Relaxed structures from a DFT study of these cases:
- HfI4 adsorbed on a full inhibitor layer of butanethiol (bound by BuSH → C4H9S* + ½ H2; 6.1 per nm²) on bare Cu(111)
- the reaction HfI4 → HfI3* + I* at a full inhibitor layer of butanethiol (bound by BuSH → C4H9S* + ½ H2; 6.1 per nm²) on bare Cu(111)
- the reaction [C4H9S]* + HfI4 → I* + [C4H9S]HfI3 at a full inhibitor layer of butanethiol (bound by BuSH → C4H9S* + ½ H2; 6.1 per nm²) on bare Cu(111)
- HfI4 adsorbed on a full inhibitor layer of butanethiol (bound by BuSH → C4H9S* + ½ H2; 6.1 per nm²), less one molecule per cell, on bare Cu(111)
- the reaction HfI4 → HfI3* + I* at a full inhibitor layer of butanethiol (bound by BuSH → C4H9S* + ½ H2; 6.1 per nm²), less one molecule per cell, on bare Cu(111)
- the reaction [C4H9S]* + HfI4 → I* + [C4H9S]HfI3 at a full inhibitor layer of butanethiol (bound by BuSH → C4H9S* + ½ H2; 6.1 per nm²), less one molecule per cell, on bare Cu(111)

They can include metastable forms and reference structures, such as a clean host or a free molecule. Learned potentials proposed many of the starting structures, and made any amorphous part.

A slab (C32Cu108H72S8), relaxed in r2SCAN+rVV10 with the first 54 atoms held:
220
Lattice="13.0813 0 0 -6.5407 11.3288 0 0 0 27.5" pbc="T T F"
Cu 2.907 0 6
Cu 7.267 0 6
Cu 11.628 0 6
Cu 0.727 1.259 6
Cu 5.087 1.259 6
Cu 9.448 1.259 6
Cu -1.454 2.518 6
Cu 2.907 2.518 6
Cu 7.267 2.518 6
Cu 0.727 3.776 6
Cu 5.087 3.776 6
Cu 9.448 3.776 6
Cu -1.454 5.035 6
Cu 2.907 5.035 6
Cu 7.267 5.035 6
Cu -3.634 6.294 6
Cu 0.727 6.294 6
Cu 5.087 6.294 6
Cu -1.454 7.553 6
Cu 2.907 7.553 6
Cu 7.267 7.553 6
Cu -3.634 8.811 6
Cu 0.727 8.811 6
Cu 5.087 8.811 6
Cu -5.814 10.07 6
Cu -1.453 10.07 6
Cu 2.907 10.07 6
Cu 1.454 0 8.055
Cu 5.814 0 8.055
Cu 10.174 0 8.055
Cu -0.727 1.259 8.055
Cu 3.634 1.259 8.055
Cu 7.994 1.259 8.055
Cu 1.454 2.518 8.055
Cu 5.814 2.518 8.055
Cu 10.174 2.518 8.055
Cu -0.727 3.776 8.055
Cu 3.634 3.776 8.055
Cu 7.994 3.776 8.055
Cu -2.907 5.035 8.055
Cu 1.454 5.035 8.055
Cu 5.814 5.035 8.055
Cu -0.727 6.294 8.055
Cu 3.634 6.294 8.055
Cu 7.994 6.294 8.055
Cu -2.907 7.553 8.055
Cu 1.454 7.553 8.055
Cu 5.814 7.553 8.055
Cu -5.087 8.811 8.055
Cu -0.727 8.811 8.055
Cu 3.634 8.811 8.055
Cu -2.907 10.07 8.055
Cu 1.454 10.07 8.055
Cu 5.814 10.07 8.055
Cu 6.532 1.242 10.139
Cu 10.885 1.244 10.13
Cu 2.179 1.254 10.132
Cu -0.005 2.5 10.074
Cu 4.363 2.518 10.126
Cu 8.716 2.508 10.11
Cu 2.187 3.746 10.102
Cu 6.524 3.742 10.109
Cu 10.884 3.756 10.088
Cu -0.038 5.019 10.085
Cu 4.356 5.026 10.099
Cu 8.71 5.016 10.109
Cu -2.194 6.291 10.081
Cu 2.178 6.299 10.087
Cu 6.527 6.304 10.099
Cu 4.356 7.539 10.132
Cu 8.72 7.527 10.092
Cu -0.017 7.553 10.1
Cu -2.204 8.809 10.112
Cu 2.161 8.801 10.102
Cu 6.536 8.81 10.12
Cu -4.364 10.074 10.093
Cu -0.003 10.059 10.114
Cu 4.375 10.079 10.1
Cu -2.167 11.308 10.104
Cu 2.188 11.297 10.109
Cu 6.548 11.312 10.123
Cu -1.452 2.567 12.102
Cu 0.715 3.807 12.094
Cu -1.464 5.033 12.132
Cu 2.852 5.044 12.095
Cu 7.265 5.025 12.077
Cu 0.683 6.258 12.088
Cu -1.515 7.512 12.118
Cu -3.67 8.803 12.128
Cu 5.152 8.836 12.141
Cu 2.946 10.018 12.139
Cu -3.612 11.282 12.12
Cu 0.749 11.259 12.139
Cu 5.1 1.248 12.165
Cu 9.453 1.221 12.159
Cu 0.759 1.298 12.154
Cu 2.883 2.602 12.203
Cu 7.261 2.565 12.173
Cu 9.453 3.733 12.176
Cu 5.087 3.782 12.195
Cu -3.642 6.309 12.15
Cu 5.089 6.314 12.173
Cu 2.817 7.476 12.163
Cu 7.289 7.484 12.151
Cu 0.759 8.79 12.165
Cu -5.773 10.119 12.183
Cu -1.46 10.056 12.187
Cu 5.093 11.305 12.182
S -0.678 1.217 13.919
S 3.593 1.296 13.921
S 7.97 1.345 13.937
S 3.727 8.589 13.898
S -0.671 8.773 13.917
S 10.058 5.067 13.972
S 7.538 8.762 13.992
S 5.019 5.072 14.057
H 7.243 5.773 14.747
H -0.894 5.852 14.855
H 7.002 4.029 14.962
H -1.064 4.085 14.995
H -3.447 8.051 15.003
H 2 9.855 14.985
H 1.253 0.428 15.145
C -1.573 5.042 15.137
C 6.542 5.013 15.102
H -3.673 9.814 15.068
H 3.582 10.638 15.147
H 10.039 1.403 15.192
H 4.907 2.795 15.231
C -4.164 8.849 15.219
C 3.049 9.687 15.222
H 5.542 1.143 15.319
H 9.149 2.923 15.309
C 0.202 0.56 15.411
C 4.637 1.747 15.378
C 9.05 1.835 15.365
H 0.033 10.524 15.405
C -0.664 9.69 15.522
H 6.302 10.908 15.592
H -1.666 10.099 15.669
H 5.292 8.478 16.311
H 0.602 2.418 16.395
H 0.688 8.272 16.385
H 8.182 0.315 16.606
C 0.026 1.505 16.584
C -2.098 5.205 16.551
C 6.176 5.246 16.56
H -2.615 6.168 16.632
H 2.844 8.023 16.568
C -4.743 8.73 16.621
C -0.262 8.75 16.643
C 3.241 9.045 16.585
H 3.439 0.525 16.673
C 8.437 1.378 16.672
C 3.889 1.525 16.677
H -1.023 1.815 16.655
H 10.22 4.442 16.737
H 5.82 6.274 16.684
H 7.834 7.763 16.726
H -0.995 7.941 16.709
H 7.493 1.907 16.833
H 3.058 2.237 16.751
H 5.334 4.598 16.833
H 7.565 9.492 16.76
C 4.687 9.02 17.047
H 5.064 10.048 17.053
H 7.737 3.973 17.306
H 8.173 5.662 17.25
H 2.641 9.605 17.315
H -0.489 4.153 17.508
C 7.351 4.981 17.496
H -0.272 5.889 17.474
C -1.019 5.103 17.622
H -2.908 8.128 17.574
H -3.184 9.855 17.571
C -3.684 8.889 17.704
H 1.496 0.549 17.841
H 5.614 0.918 17.797
H 10.231 0.93 17.773
H 9.763 2.617 17.837
C 0.456 0.883 17.912
C 9.365 1.596 17.865
C 4.808 1.653 17.889
H 5.292 2.636 17.877
H 0.577 10.278 17.894
C -0.133 9.452 17.991
H 6.401 11.311 18.097
H -1.091 9.909 18.262
C 4.847 8.414 18.432
H 4.471 7.387 18.456
H 5.894 8.393 18.742
H 1.274 8.041 18.848
H 0.892 2.747 18.934
C 6.987 5.118 18.968
C -1.615 5.194 19.021
C 0.297 1.843 19.083
C 0.32 8.511 19.099
C -4.25 8.798 19.114
C 8.666 1.36 19.197
C 4.078 1.45 19.209
H -0.746 2.152 19.195
H -2.315 4.373 19.201
H 6.193 4.418 19.244
H -2.173 6.127 19.151
H 6.624 6.124 19.191
H 4.289 8.987 19.179
H 8.287 0.337 19.269
H 3.609 0.463 19.252
H 7.814 2.035 19.311
H 3.289 2.194 19.342
H -0.409 7.714 19.258
H 8.355 7.829 19.282
H -5.001 9.573 19.286
H 7.846 4.921 19.613
H -0.847 5.152 19.796
H -3.466 8.918 19.866
H 0.615 1.384 20.022
H 9.34 1.525 20.04
H 0.446 9.04 20.046
H 4.76 1.53 20.059

A slab (C28Cu108H63IS7), relaxed in r2SCAN+rVV10 with the first 54 atoms held:
207
Lattice="13.0813 0 0 -6.5407 11.3288 0 0 0 32.5" pbc="T T F"
Cu 2.907 0 6
Cu 7.267 0 6
Cu 11.628 0 6
Cu 0.727 1.259 6
Cu 5.087 1.259 6
Cu 9.448 1.259 6
Cu -1.454 2.518 6
Cu 2.907 2.518 6
Cu 7.267 2.518 6
Cu 0.727 3.776 6
Cu 5.087 3.776 6
Cu 9.448 3.776 6
Cu -1.454 5.035 6
Cu 2.907 5.035 6
Cu 7.267 5.035 6
Cu -3.634 6.294 6
Cu 0.727 6.294 6
Cu 5.087 6.294 6
Cu -1.454 7.553 6
Cu 2.907 7.553 6
Cu 7.267 7.553 6
Cu -3.634 8.811 6
Cu 0.727 8.811 6
Cu 5.087 8.811 6
Cu -5.814 10.07 6
Cu -1.453 10.07 6
Cu 2.907 10.07 6
Cu 1.454 0 8.056
Cu 5.814 0 8.056
Cu 10.174 0 8.056
Cu -0.727 1.259 8.056
Cu 3.634 1.259 8.056
Cu 7.994 1.259 8.056
Cu 1.454 2.518 8.056
Cu 5.814 2.518 8.056
Cu 10.174 2.518 8.056
Cu -0.727 3.776 8.056
Cu 3.634 3.776 8.056
Cu 7.994 3.776 8.056
Cu -2.907 5.035 8.056
Cu 1.454 5.035 8.056
Cu 5.814 5.035 8.056
Cu -0.727 6.294 8.056
Cu 3.634 6.294 8.056
Cu 7.994 6.294 8.056
Cu -2.907 7.553 8.056
Cu 1.454 7.553 8.056
Cu 5.814 7.553 8.056
Cu -5.087 8.811 8.056
Cu -0.727 8.811 8.056
Cu 3.634 8.811 8.056
Cu -2.907 10.07 8.056
Cu 1.454 10.07 8.056
Cu 5.814 10.07 8.056
Cu 2.165 1.246 10.12
Cu 10.903 1.25 10.112
Cu 6.518 1.251 10.138
Cu 0.009 2.515 10.104
Cu 4.354 2.498 10.098
Cu 8.719 2.525 10.106
Cu 6.543 3.747 10.112
Cu 2.183 3.757 10.117
Cu 10.896 3.763 10.087
Cu -0.015 5.024 10.104
Cu 4.358 5.018 10.123
Cu 8.699 5.02 10.124
Cu -2.188 6.306 10.106
Cu 2.171 6.278 10.082
Cu 6.535 6.289 10.114
Cu -0.005 7.527 10.103
Cu 4.358 7.532 10.091
Cu 8.704 7.507 10.109
Cu -2.179 8.801 10.103
Cu 2.144 8.801 10.081
Cu 6.531 8.796 10.099
Cu -4.387 10.06 10.092
Cu -0.007 10.085 10.113
Cu 4.366 10.082 10.096
Cu -2.182 11.299 10.111
Cu 2.164 11.319 10.077
Cu 6.54 11.305 10.135
Cu 9.452 1.229 12.088
Cu -1.46 2.569 12.118
Cu 5.077 3.678 12.122
Cu -1.459 5.04 12.109
Cu 7.264 5.032 12.15
Cu 2.924 5.062 12.127
Cu 0.725 6.293 12.147
Cu 2.878 7.581 12.091
Cu -3.627 8.779 12.063
Cu 0.73 8.805 12.126
Cu 5.027 8.824 12.102
Cu 2.895 10.042 12.085
Cu -3.667 11.221 12.113
Cu 5.079 1.219 12.166
Cu 0.741 1.255 12.162
Cu 7.305 2.522 12.184
Cu 2.87 2.565 12.156
Cu 9.478 3.733 12.162
Cu 0.708 3.794 12.158
Cu -3.612 6.317 12.178
Cu 5.036 6.403 12.16
Cu -1.427 7.514 12.191
Cu 7.267 7.536 12.183
Cu 7.25 10.044 12.207
Cu -1.44 10.072 12.19
Cu 0.76 11.295 12.193
Cu 5.038 11.263 12.206
S 5.697 5.028 13.805
S 12.364 1.219 13.896
S 3.538 1.282 13.864
S 9.527 5.011 14.012
S -0.995 8.801 14.033
S 7.434 1.257 14.058
S 7.087 8.757 14.079
I 1.647 5.161 14.439
H 1.386 8.425 14.487
H -3.821 7.892 14.677
H 9.483 0.183 14.766
H 9.639 1.946 14.803
H -1.356 4.382 14.839
H -3.865 9.655 14.825
C -4.416 8.735 15.039
C 0.569 8.92 15.024
H 1.034 0.108 15.122
C 8.982 1.111 15.058
H -1.714 6.096 15.117
H 0.799 9.988 15.087
H 5.094 2.52 15.208
C -2.123 5.083 15.176
C 0.129 0.632 15.435
H 7.205 5.879 15.44
C 4.232 1.9 15.46
C 6.447 5.094 15.483
H 6.955 4.134 15.617
H 1.119 2.485 15.831
H 5.385 0.15 15.894
H 3.451 2.531 15.895
H 5.986 11.242 15.892
C 0.441 1.798 16.348
H 0.109 7.237 16.262
C 4.609 0.755 16.376
H 4.962 6.346 16.393
C 0.377 8.291 16.389
H 3.743 0.097 16.515
C 8.646 1.106 16.538
H -0.474 2.368 16.548
H 4.59 4.633 16.471
C -4.682 8.586 16.526
H 10.194 3.685 16.614
C -2.597 4.742 16.579
C 5.407 5.358 16.554
H 7.849 0.378 16.732
H 7.759 7.713 16.697
H 2.475 7.938 16.697
H 8.244 2.085 16.825
H 9.577 5.314 16.815
H -2.818 7.584 16.864
H -0.462 8.771 16.905
H -5.237 9.455 16.9
H -2.748 9.304 17.131
H 3.708 11.119 17.105
H 10.658 1.49 17.204
C 1.637 8.388 17.243
H -0.577 4.583 17.319
C -3.375 8.423 17.295
C 9.857 0.769 17.403
H 1.896 9.443 17.391
H 1.954 0.746 17.459
H 5.974 1.902 17.572
C -1.53 5.022 17.635
C 1.062 1.347 17.667
C 5.097 1.263 17.729
H -1.358 6.102 17.692
C 6.021 5.279 17.95
H 2.096 3.218 18.032
H 6.836 6.007 18.031
H 6.478 4.292 18.086
H 0.365 0.685 18.193
H 4.327 1.903 18.176
H -0.331 10.805 18.259
H 1.28 6.63 18.457
C 1.432 2.526 18.559
C 1.465 7.699 18.59
C 5.444 0.131 18.686
C -3.583 8.199 18.785
C 9.519 0.763 18.888
H 0.543 3.087 18.854
H 4.539 6.518 18.93
H -1.975 10.843 18.897
H 11.055 3.402 18.989
C -1.926 4.491 19.005
H 4.19 4.791 19.002
C 4.994 5.531 19.045
H -4.181 7.301 18.966
H 8.76 0.009 19.111
H 0.614 8.117 19.136
H 9.121 1.732 19.202
H 2.351 7.81 19.218
H -4.111 9.042 19.24
H 10.194 4.905 19.321
H -2.632 8.076 19.309
H 10.396 0.547 19.501
H 1.939 2.2 19.469
H 5.824 0.51 19.637
H -1.187 4.747 19.767
H 5.444 5.481 20.039

A molecule (C4H9HfI3S), relaxed in r2SCAN+rVV10:
18
C4H9HfI3S
C 1.398 1.464 2.121
C 1.136 1.022 0.688
C -0.333 0.688 0.45
C -0.585 0.257 -0.983
S -2.337 -0.241 -1.274
H 1.115 0.681 2.828
H 2.452 1.692 2.28
H 0.821 2.358 2.367
H 1.744 0.141 0.456
H 1.451 1.807 -0.007
H -0.645 -0.113 1.126
H -0.961 1.554 0.676
H 0.113 -0.569 -1.231
H -0.355 1.041 -1.706
Hf -1.444 -2.354 -1.799
I 0.112 -2.206 -3.988
I -0.098 -3.365 0.305
I -3.584 -3.856 -2.311
